Relaxed structures from a DFT study of Rh(acac)3 adsorbed on bare Cu(111)

They can include metastable forms and reference structures, such as a clean host or a free molecule. Learned potentials proposed many of the starting structures, and made any amorphous part.

The free adsorbate (C15H21O6Rh), relaxed in rev-vdW-DF2:
43
C15H21O6Rh
Rh 0 -0.001 0
C 2.744 -0.738 -3.178
C 1.905 0.01 -2.173
O 1.202 -0.748 -1.419
C 1.957 1.414 -2.139
C 1.251 2.27 -1.277
C 1.439 3.762 -1.396
O 0.427 1.924 -0.361
H 3.326 -0.064 -3.817
H 3.429 -1.415 -2.647
H 2.093 -1.363 -3.806
H 2.617 1.891 -2.861
H 2.162 4.028 -2.174
H 1.777 4.167 -0.431
H 0.471 4.233 -1.623
C 2.745 0.108 3.26
C 1.458 0.235 2.484
O 1.565 -0.084 1.249
C 0.295 0.668 3.141
C -0.983 0.842 2.584
C -2.115 1.321 3.457
O -1.32 0.637 1.366
H 2.628 0.403 4.308
H 3.096 -0.934 3.214
H 3.52 0.731 2.79
H 0.394 0.895 4.201
H -2.511 2.264 3.054
H -1.8 1.475 4.495
H -2.934 0.588 3.43
C -1.523 -3.949 0.519
C -1.372 -2.544 -0.009
O -0.411 -1.89 0.526
C -2.251 -2.082 -1.002
C -2.259 -0.814 -1.608
C -3.291 -0.502 -2.663
O -1.462 0.156 -1.362
H -0.594 -4.508 0.336
H -2.362 -4.478 0.055
H -1.671 -3.916 1.609
H -3.011 -2.784 -1.34
H -3.898 0.354 -2.335
H -2.786 -0.204 -3.593
H -3.949 -1.355 -2.864

The free adsorbate (C15H21O6Rh), relaxed in vdW-DF2:
43
C15H21O6Rh
Rh -0.001 -0.001 -0.002
C 2.807 -0.713 -3.23
C 1.949 0.031 -2.217
O 1.243 -0.742 -1.469
C 1.994 1.439 -2.177
C 1.287 2.305 -1.319
C 1.483 3.808 -1.451
O 0.457 1.969 -0.394
H 3.376 -0.034 -3.862
H 3.496 -1.375 -2.701
H 2.169 -1.34 -3.856
H 2.651 1.913 -2.893
H 2.196 4.061 -2.234
H 1.833 4.213 -0.5
H 0.523 4.279 -1.672
C 2.761 0.116 3.34
C 1.47 0.245 2.545
O 1.592 -0.075 1.304
C 0.299 0.68 3.197
C -0.985 0.859 2.644
C -2.117 1.347 3.536
O -1.337 0.654 1.423
H 2.63 0.401 4.382
H 3.115 -0.916 3.29
H 3.53 0.746 2.888
H 0.398 0.904 4.249
H -2.51 2.285 3.139
H -1.793 1.499 4.564
H -2.932 0.62 3.518
C -1.571 -4.012 0.495
C -1.413 -2.591 -0.026
O -0.445 -1.943 0.521
C -2.294 -2.119 -1.019
C -2.31 -0.849 -1.631
C -3.362 -0.545 -2.688
O -1.512 0.133 -1.396
H -0.651 -4.569 0.307
H -2.407 -4.53 0.027
H -1.722 -3.988 1.576
H -3.049 -2.816 -1.354
H -3.968 0.301 -2.359
H -2.868 -0.251 -3.616
H -4.01 -1.399 -2.879
